Relaxed structures from a DFT study of these cases:
- tetrakis(dimethylamido)zirconium adsorbed on a full inhibitor layer of (dimethylamino)trimethylsilane (bound by SiMe3(NMe2) + H* → SiC3H9* + C2H7N; 2.8 per nm²) on amorphous SiO2 with 4.1 OH per nm²
- the reaction O-H* + Zr(NMe2)4 → O-Zr(NMe2)3* + HNMe2 (Zr(NMe2)4 = tetrakis(dimethylamido)zirconium) at a full inhibitor layer of (dimethylamino)trimethylsilane (bound by SiMe3(NMe2) + H* → SiC3H9* + C2H7N; 2.8 per nm²) on amorphous SiO2 with 4.1 OH per nm²
- the reaction O-[C3H9Si]* + Zr(NMe2)4 → O-Zr(NMe2)3* + [C3H9Si]NMe2 (Zr(NMe2)4 = tetrakis(dimethylamido)zirconium) at a full inhibitor layer of (dimethylamino)trimethylsilane (bound by SiMe3(NMe2) + H* → SiC3H9* + C2H7N; 2.8 per nm²) on amorphous SiO2 with 4.1 OH per nm²
- tetrakis(dimethylamido)zirconium adsorbed on a full inhibitor layer of (dimethylamino)trimethylsilane (bound by SiMe3(NMe2) + H* → SiC3H9* + C2H7N; 2.8 per nm²), less one molecule per cell, on amorphous SiO2 with 4.1 OH per nm²
- the reaction O-H* + Zr(NMe2)4 → O-Zr(NMe2)3* + HNMe2 (Zr(NMe2)4 = tetrakis(dimethylamido)zirconium) at a full inhibitor layer of (dimethylamino)trimethylsilane (bound by SiMe3(NMe2) + H* → SiC3H9* + C2H7N; 2.8 per nm²), less one molecule per cell, on amorphous SiO2 with 4.1 OH per nm²
- the reaction O-[C3H9Si]* + Zr(NMe2)4 → O-Zr(NMe2)3* + [C3H9Si]NMe2 (Zr(NMe2)4 = tetrakis(dimethylamido)zirconium) at a full inhibitor layer of (dimethylamino)trimethylsilane (bound by SiMe3(NMe2) + H* → SiC3H9* + C2H7N; 2.8 per nm²), less one molecule per cell, on amorphous SiO2 with 4.1 OH per nm²

They can include metastable forms and reference structures, such as a clean host or a free molecule. Learned potentials proposed many of the starting structures, and made any amorphous part.

A slab (C12H45N3O60Si31Zr), relaxed in r2SCAN+rVV10 with the first 34 atoms held:
152
Lattice="12.0481 0 0 -0.1842 12.0409 0 0 0 30" pbc="T T F"
H 6.495 8.504 6
H 1.397 2.37 6.221
H 5.891 4.253 6.189
H 11.44 11.547 6.235
O 0.269 11.591 6.618
O 0.771 2.226 6.933
O 8.161 3.645 7.092
H 10.633 4.226 7.212
Si 6.606 3.958 7.436
Si 6.571 8.685 7.449
Si 0.771 0.764 7.654
O 7.192 10.182 7.744
H 2.94 4.14 7.884
Si 9.444 3.98 8.027
O 5.941 2.668 8.148
O 7.549 7.546 8.092
O 5.076 8.57 8.086
O 2.237 0.405 8.21
O 6.488 5.182 8.481
O 9.145 0.083 8.704
O 11.695 0.874 8.784
O 9.067 5.368 8.81
O 3.884 10.753 8.875
O 9.703 2.679 8.951
Si 7.654 6.183 8.968
Si 7.948 10.878 9.001
Si 3.326 0.06 9.346
Si 10.2 1.178 9.301
Si 4.285 9.267 9.312
O 8.806 9.659 9.647
O 2.968 8.441 9.835
O 6.863 11.426 10.101
O 5.329 9.28 10.562
O 2.308 11.819 10.685
Si 3.013 4.299 9.329
O 3.04 5.895 9.457
O 4.474 1.16 9.662
Si 5.36 2.515 9.659
O 4.374 3.738 9.991
O 1.796 3.613 10.154
O 7.279 6.454 10.513
Si 2.864 7.02 10.57
O 6.543 2.643 10.768
O 10.335 1.089 10.906
Si 9.215 9.472 11.208
O 1.419 6.78 11.264
O 10.701 9.993 11.484
O 11.736 3.261 11.563
O 4.141 7.041 11.586
Si 1.301 3.32 11.672
O 9.003 7.955 11.699
Si 7.118 11.47 11.72
O 9.05 3.174 11.764
Si 10.456 2.349 11.932
Si 7.662 7.08 11.938
Si 4.969 8.411 11.921
Si 7.606 2.457 11.973
Si 1.992 0.294 12.129
O 7.899 0.874 12.063
O 8.209 10.363 12.09
O 1.971 1.929 12.213
O 0.308 11.826 12.352
O 6.409 7.972 12.531
O 1.707 4.58 12.646
Si 1.183 6.13 12.736
Si 11.397 10.618 12.805
O 5.925 11.212 12.792
O 3.989 9.262 12.882
O 7.963 5.949 13.042
O 11.719 6.158 13.312
O 2.733 11.625 13.26
O 10.707 1.834 13.429
O 0.228 9.377 13.366
O 7.085 2.854 13.458
O 1.955 7.2 13.703
O 10.321 11.265 13.841
Si 3.346 10.292 13.959
Si 1.146 8.477 14.352
Si 5.931 11.313 14.437
Si 10.244 0.71 14.508
Si 8.336 6.185 14.609
H 4.506 3.64 14.669
O 9.694 7.07 14.68
O 6.111 0.836 14.837
O 8.683 1.085 14.803
Si 7.305 1.918 14.783
Si 11.221 6.569 14.831
H 6.65 7.612 14.818
O 2.271 9.501 14.89
H 5.395 5.127 15.003
O 4.509 10.754 14.959
H 1.629 3.218 15.066
O 7.1 10.482 15.161
O 7.102 6.943 15.345
H 1.575 1.479 15.38
O 8.722 4.832 15.394
O 0.118 7.782 15.397
C 4.787 4.341 15.458
H 8.076 4.153 15.686
C 1.935 2.441 15.78
H 3.028 2.379 15.777
H 3.872 4.808 15.83
O 11.358 5.322 15.846
O 11.053 0.804 15.866
H 10.535 4.807 15.883
O 7.144 2.885 16.077
H 9.788 9.595 16.287
H 8.826 8.177 16.705
Si 5.76 3.528 16.819
Si 7.444 10.226 16.788
H 1.367 4.782 16.949
C 8.993 9.225 16.939
H 4.788 1.269 16.995
N 1.387 2.68 17.106
H 5.751 8.424 17.057
H 8.829 0.295 17.347
H 2.568 10.312 17.431
H 7.085 0.515 17.52
Zr 0.109 1.163 17.518
H 10.289 3.155 17.648
C 1.672 3.99 17.642
H 6.875 5.613 17.559
C 5.989 9.361 17.565
H 0.142 9.644 17.555
H 5.096 9.99 17.552
C 4.902 2.116 17.674
C 7.719 11.85 17.662
H 2.741 4.125 17.858
H 3.014 11.951 17.941
H 3.908 2.387 18.033
C 6.377 4.774 18.048
H 9.347 9.284 17.972
C 2.345 11.115 18.146
N 0.97 11.543 18.052
H 11.042 10.826 18.192
C 0.029 10.463 18.28
H 5.486 1.783 18.536
H 1.127 4.131 18.578
H 5.538 5.18 18.621
H 6.216 9.121 18.608
H 8.994 2.509 18.661
C 10.053 2.809 18.665
H 7.796 11.652 18.736
H 7.073 4.319 18.757
N 10.925 1.715 19.05
H 2.577 10.734 19.152
H 10.162 3.678 19.329
H 0.128 10.039 19.29
H 9.59 0.865 20.448
C 10.632 1.208 20.368
H 11.287 0.369 20.606
H 10.778 1.979 21.139
